Relaxed structures from a DFT study of interstitial Ni in Al3Ni (Pnma)

They can include metastable forms and reference structures, such as a clean host or a free molecule. Learned potentials proposed many of the starting structures, and made any amorphous part.

A periodic cell (Al96Ni33), relaxed in r2SCAN:
129
Lattice="-13.1669 0 0 -6.5835 -7.3073 -9.5349 6.5835 -7.3073 9.5349" pbc="T T T"
Al -8.752 -6.899 -8.882
Al -15.388 -6.906 -8.783
Al -11.987 -6.894 -7.821
Al -5.284 -6.841 -7.623
Ni -12.25 -9.177 -6.932
Ni -5.757 -9.179 -6.868
Al -9.798 -5.482 -6.738
Al -7.663 -7.722 -6.502
Ni -16.159 -7.041 -6.47
Al -14.027 -7.774 -6.428
Al -11.017 -7.718 -5.417
Al -4.609 -7.906 -5.152
Al -13.081 -5.437 -5.153
Ni -9.038 -9.132 -5.052
Al -6.553 -5.475 -5.147
Ni -15.604 -9.161 -5.031
Ni -4.161 -5.495 -4.575
Ni -10.726 -5.476 -4.492
Al -13.235 -9.196 -4.317
Al -6.74 -9.229 -4.326
Al -15.336 -6.896 -4.169
Al -15.332 -11.385 -4.125
Al -8.773 -11.383 -4.13
Al -8.762 -6.893 -4.134
Al -15.358 -4.056 -4.139
Al -8.764 -4.059 -4.118
Al -12.029 -11.383 -3.011
Al -5.445 -11.395 -3.011
Al -12.058 -6.895 -3.042
Al -5.479 -6.836 -2.957
Al -12.037 -4.057 -3.015
Al -5.458 -4.075 -3.021
Al -3.328 -9.153 -2.77
Al -9.942 -9.122 -2.797
Ni -14.031 -5.475 -2.682
Ni -7.452 -5.47 -2.647
Ni -12.308 -9.127 -2.113
Ni -5.72 -9.127 -2.133
Ni -12.311 -1.818 -2.105
Ni -5.729 -1.823 -2.116
Al -9.808 -12.782 -1.974
Al -3.217 -12.791 -1.985
Al -9.824 -5.479 -1.989
Al -3.22 -5.481 -1.999
Al -7.696 -10.523 -1.791
Al -14.3 -7.717 -1.771
Al -14.268 -10.565 -1.724
Al -7.717 -7.711 -1.75
Al -14.282 -3.241 -1.739
Al -7.71 -3.234 -1.747
Al -10.998 -7.706 -0.651
Al -10.988 -10.518 -0.646
Al -4.408 -10.548 -0.648
Al -4.409 -7.726 -0.64
Al -11.002 -3.224 -0.63
Al -4.409 -3.243 -0.649
Al -13.097 -12.86 -0.374
Al -6.508 -12.813 -0.406
Al -13.114 -5.485 -0.421
Al -6.532 -5.473 -0.4
Ni -9.011 -9.117 -0.281
Ni -2.433 -9.137 -0.283
Ni -9.022 -1.829 -0.283
Ni -2.426 -1.831 -0.274
Ni -4.133 -12.783 0.255
Ni -10.735 -12.73 0.254
Ni -10.735 -5.472 0.26
Ni -4.147 -5.486 0.253
Al -6.637 -9.133 0.386
Al -0.064 -9.079 0.381
Al -6.645 -1.824 0.39
Al -0.052 -1.776 0.421
Al -8.651 -11.369 0.519
Al -2.151 -11.377 0.648
Al -8.761 -6.891 0.636
Al -2.167 -6.898 0.627
Al -8.753 -4.056 0.642
Al -2.17 -4.071 0.63
Al -5.451 -11.379 1.729
Al 1.023 -11.303 1.68
Al -5.461 -6.899 1.731
Al 1.109 -6.88 1.731
Al -5.452 -4.092 1.728
Al 1.103 -4.071 1.726
Al -9.955 -9.203 1.974
Al -3.349 -9.139 1.975
Al -9.937 -1.848 1.997
Al -3.321 -1.823 1.978
Ni -7.427 -12.786 2.14
Ni -0.836 -12.798 2.12
Ni -7.442 -5.49 2.107
Ni -0.868 -5.481 2.108
Ni -5.72 -9.129 2.64
Ni 0.817 -9.094 2.645
Al -9.83 -12.18 2.676
Al -9.819 -5.488 2.772
Al -3.232 -5.496 2.78
Al -7.649 -10.518 3.022
Al -1.141 -10.546 3.048
Al -7.713 -7.722 3.019
Al -1.15 -7.704 3.024
Al -7.684 -3.258 3.027
Al -1.156 -3.257 3.011
Al -4.422 -10.548 4.122
Al -4.421 -7.719 4.122
Al 2.168 -7.707 4.102
Al -4.417 -3.258 4.116
Al 2.161 -3.299 4.114
Al 2.057 -10.468 4.193
Al -6.524 -5.483 4.37
Al 0.051 -5.471 4.37
Ni -9.029 -9.132 4.491
Ni -2.452 -9.129 4.505
Ni -4.153 -5.485 5.033
Ni 2.438 -5.494 5.035
Al -6.652 -9.122 5.183
Al -0.104 -9.093 5.189
Al -8.75 -6.9 5.41
Al -2.18 -6.893 5.42
Al -5.453 -6.894 6.517
Al 1.119 -6.897 6.508
Al 3.237 -9.143 6.747
Al -3.356 -9.122 6.763
Ni -7.431 -5.483 6.888
Ni -0.858 -5.48 6.89
Al -7.712 -7.721 7.79
Al -1.14 -7.705 7.82
Al -4.415 -7.699 8.914
Al 2.189 -7.725 8.877

A periodic cell (Al96Ni33), relaxed in r2SCAN:
129
Lattice="-13.1669 0 0 -6.5835 -7.3073 -9.5349 6.5835 -7.3073 9.5349" pbc="T T T"
Al -15.321 -6.889 -8.906
Al -8.753 -6.896 -8.888
Al -12.026 -6.912 -7.808
Al -5.463 -6.894 -7.789
Ni -12.3 -9.134 -6.884
Ni -5.729 -9.134 -6.877
Al -16.395 -5.501 -6.758
Al -9.83 -5.472 -6.752
Al -14.291 -7.743 -6.516
Al -7.707 -7.72 -6.51
Al -10.99 -7.724 -5.41
Al -4.418 -7.714 -5.413
Al -6.53 -5.457 -5.17
Al -13.097 -5.584 -5.134
Ni -15.614 -9.134 -5.039
Ni -9.011 -9.134 -5.027
Ni -10.733 -5.489 -4.492
Ni -4.149 -5.47 -4.509
Al -13.235 -9.134 -4.372
Al -6.639 -9.134 -4.373
Al -15.347 -11.368 -4.122
Al -8.748 -11.39 -4.147
Al -15.347 -6.9 -4.121
Al -8.748 -6.878 -4.147
Al -15.354 -4.074 -4.061
Al -8.784 -4.054 -4.116
Al -12.038 -11.367 -3.016
Al -5.46 -11.382 -3.042
Al -12.038 -6.901 -3.016
Al -5.46 -6.886 -3.042
Al -12.038 -4.072 -3.017
Al -5.446 -4.054 -3.04
Al -9.945 -9.134 -2.796
Al -3.352 -9.134 -2.798
Ni -7.433 -5.463 -2.677
Ni -14.018 -5.497 -2.63
Ni -12.324 -9.134 -2.132
Ni -5.729 -9.134 -2.126
Ni -12.301 -1.827 -2.073
Ni -5.719 -1.827 -2.131
Al -9.802 -12.79 -1.968
Al -3.233 -12.779 -1.981
Al -9.802 -5.479 -1.968
Al -3.233 -5.489 -1.981
Al -7.716 -10.579 -1.782
Al -7.717 -7.69 -1.782
Al -14.291 -10.543 -1.739
Al -14.291 -7.726 -1.739
Al -14.278 -3.248 -1.722
Al -7.699 -3.237 -1.749
Al -11.014 -10.582 -0.675
Al -4.383 -10.568 -0.675
Al -11.014 -7.686 -0.675
Al -4.383 -7.7 -0.675
Al -4.404 -3.235 -0.655
Al -10.985 -3.254 -0.628
Al -13.091 -12.785 -0.393
Al -6.532 -12.784 -0.413
Ni -9.057 -9.134 -0.408
Al -13.091 -5.483 -0.392
Al -6.532 -5.484 -0.413
Ni -2.434 -9.134 -0.27
Ni -9.011 -1.827 -0.268
Ni -2.424 -1.827 -0.263
Al -6.519 -9.134 0.248
Ni -10.706 -12.771 0.302
Ni -4.143 -12.801 0.254
Ni -10.706 -5.497 0.302
Ni -4.143 -5.467 0.254
Al -0.061 -9.134 0.402
Al -6.634 -1.827 0.392
Al -0.046 -1.827 0.406
Al -2.172 -11.377 0.636
Al -2.173 -6.891 0.636
Al -8.737 -4.072 0.629
Al -2.169 -4.065 0.647
Al -8.684 -11.3 0.719
Al -8.684 -6.968 0.719
Al -5.461 -11.376 1.699
Al -10.391 -9.134 1.689
Al -5.461 -6.892 1.699
Al 1.121 -4.067 1.746
Al -5.443 -4.048 1.726
Al 1.079 -11.385 1.76
Ni -8.194 -9.134 1.828
Al 1.079 -6.884 1.76
Al -3.4 -9.134 1.964
Al -9.943 -1.827 1.975
Al -3.348 -1.827 1.985
Ni -7.416 -12.847 2.117
Ni -0.866 -12.788 2.117
Ni -0.866 -5.48 2.117
Ni -7.416 -5.421 2.117
Ni -5.754 -9.134 2.637
Ni 0.733 -9.134 2.721
Al -9.811 -5.46 2.777
Al -3.246 -5.489 2.782
Al -1.202 -10.558 3.029
Al -1.202 -7.711 3.029
Al -7.708 -3.218 3.019
Al -1.124 -3.241 3.025
Al -7.57 -10.743 3.243
Al -7.57 -7.526 3.243
Al -4.46 -10.561 4.111
Al 2.21 -10.522 4.102
Al -4.46 -7.707 4.111
Al 2.21 -7.746 4.102
Al -4.406 -3.237 4.125
Al 2.165 -3.247 4.122
Al 0.054 -5.503 4.364
Al -6.513 -5.377 4.401
Ni -8.962 -9.134 4.501
Ni -2.484 -9.134 4.508
Ni -4.149 -5.473 5.043
Ni 2.434 -5.491 5.025
Al -0.085 -9.134 5.159
Al -6.631 -9.134 5.254
Al -2.2 -6.907 5.419
Al -8.771 -6.887 5.474
Al -5.455 -6.889 6.518
Al 1.138 -6.907 6.494
Al 3.252 -9.134 6.741
Al -3.358 -9.134 6.766
Ni -7.434 -5.465 6.905
Ni -0.849 -5.498 6.858
Al -7.695 -7.713 7.813
Al -1.116 -7.724 7.785
Al -4.402 -7.707 8.907
Al 2.18 -7.726 8.88

A periodic cell (Al96Ni33), relaxed in r2SCAN:
129
Lattice="-13.1669 0 0 -6.5835 -7.3073 -9.5349 6.5835 -7.3073 9.5349" pbc="T T T"
Al -8.736 -6.892 -8.88
Al -5.725 -6.836 -7.869
Ni -16.761 -7.57 -7.827
Al -12.089 -6.888 -7.795
Ni -12.332 -9.12 -6.883
Ni -5.742 -9.131 -6.903
Al -16.398 -5.455 -6.759
Al -14.468 -7.769 -6.675
Al -9.848 -5.48 -6.741
Al -7.766 -7.716 -6.476
Al -4.364 -7.704 -5.515
Al -11.001 -7.711 -5.415
Al -4.518 -10.548 -5.282
Al -13.117 -5.527 -5.183
Al -6.524 -5.479 -5.153
Ni -15.6 -9.187 -5.016
Ni -9.035 -9.134 -5.018
Ni -10.743 -5.471 -4.488
Ni -4.147 -5.474 -4.48
Al -13.239 -9.057 -4.388
Al -6.66 -9.104 -4.357
Al -15.348 -11.4 -4.117
Al -8.761 -11.369 -4.115
Al -15.337 -6.911 -4.142
Al -8.774 -6.885 -4.105
Al -15.334 -4.079 -4.132
Al -8.76 -4.059 -4.114
Al -12.068 -11.352 -3.038
Al -5.473 -11.394 -2.972
Al -12.041 -6.889 -3.018
Al -5.446 -6.905 -3.047
Al -12.054 -4.062 -3.024
Al -5.46 -4.069 -3.016
Al -9.952 -9.127 -2.777
Al -3.361 -9.135 -2.789
Ni -14.025 -5.485 -2.658
Ni -7.44 -5.48 -2.647
Ni -12.321 -9.127 -2.116
Ni -5.727 -9.13 -2.118
Ni -12.305 -1.828 -2.08
Ni -5.718 -1.833 -2.116
Al -9.841 -12.764 -1.992
Al -3.227 -12.796 -1.966
Al -9.823 -5.467 -1.974
Al -3.229 -5.488 -1.991
Al -14.307 -10.535 -1.752
Al -7.725 -10.522 -1.751
Al -14.299 -7.716 -1.744
Al -7.705 -7.713 -1.735
Al -14.299 -3.246 -1.748
Al -7.712 -3.228 -1.742
Al -11.004 -10.533 -0.638
Al -4.396 -10.534 -0.633
Al -11.002 -7.71 -0.638
Al -4.406 -7.717 -0.648
Al -10.978 -3.247 -0.624
Al -4.405 -3.244 -0.644
Al -13.101 -12.721 -0.445
Al -6.429 -12.688 -0.436
Al -13.1 -5.488 -0.411
Al -6.481 -5.517 -0.417
Ni -9.023 -9.116 -0.263
Ni -2.432 -9.125 -0.26
Ni -2.444 -1.827 -0.271
Ni -9.008 -1.808 -0.187
Ni -10.731 -12.756 0.269
Ni -4.13 -12.786 0.289
Ni -10.724 -5.478 0.281
Ni -4.134 -5.481 0.267
Al -8.559 -14.011 0.39
Al -6.636 -9.14 0.402
Al -0.061 -9.127 0.402
Al -0.088 -1.865 0.39
Al -6.617 -1.827 0.384
Al -8.643 -4.142 0.579
Al -2.168 -11.352 0.656
Al -8.746 -11.311 0.658
Al -8.754 -6.903 0.671
Al -2.165 -6.891 0.651
Al -2.164 -4.062 0.65
Al 1.099 -11.352 1.745
Al -5.435 -6.906 1.748
Al -5.445 -4.064 1.725
Al 1.064 -4.092 1.75
Al -5.43 -11.353 1.761
Al 1.128 -6.888 1.753
Al -9.934 -9.122 2
Al -3.354 -9.114 1.992
Al -3.37 -1.821 1.975
Ni -7.412 -12.738 2.106
Ni -7.403 -5.516 2.127
Ni -0.866 -5.48 2.132
Al -9.922 -2.43 2.096
Ni -0.918 -12.74 2.169
Ni -5.718 -9.129 2.664
Ni 0.857 -9.12 2.665
Al -3.237 -5.471 2.797
Al -9.797 -5.408 2.798
Al -7.688 -10.539 3.047
Al -1.133 -10.518 3.044
Al -7.695 -7.73 3.041
Al -1.124 -7.711 3.041
Al -1.134 -3.231 3.043
Al -7.609 -3.306 3.092
Al 2.168 -10.554 4.13
Al -4.416 -10.539 4.143
Al -4.419 -7.712 4.145
Al 2.175 -7.718 4.136
Al -4.434 -3.233 4.124
Al -6.522 -5.531 4.391
Al 0.051 -5.477 4.386
Ni -9.018 -9.138 4.512
Ni -2.439 -9.124 4.519
Ni -4.152 -5.473 5.055
Ni 2.425 -5.493 5.052
Al -6.638 -9.125 5.194
Al -0.054 -9.137 5.172
Al -8.755 -6.904 5.423
Al -2.177 -6.884 5.413
Al -5.452 -6.893 6.544
Al 1.131 -6.899 6.522
Al -3.366 -9.129 6.771
Al 3.238 -9.131 6.761
Ni -7.444 -5.483 6.885
Ni -0.865 -5.483 6.906
Al -1.107 -7.774 7.729
Al -7.695 -7.715 7.814
Al -4.417 -7.713 8.941
Al 2.177 -7.717 8.906
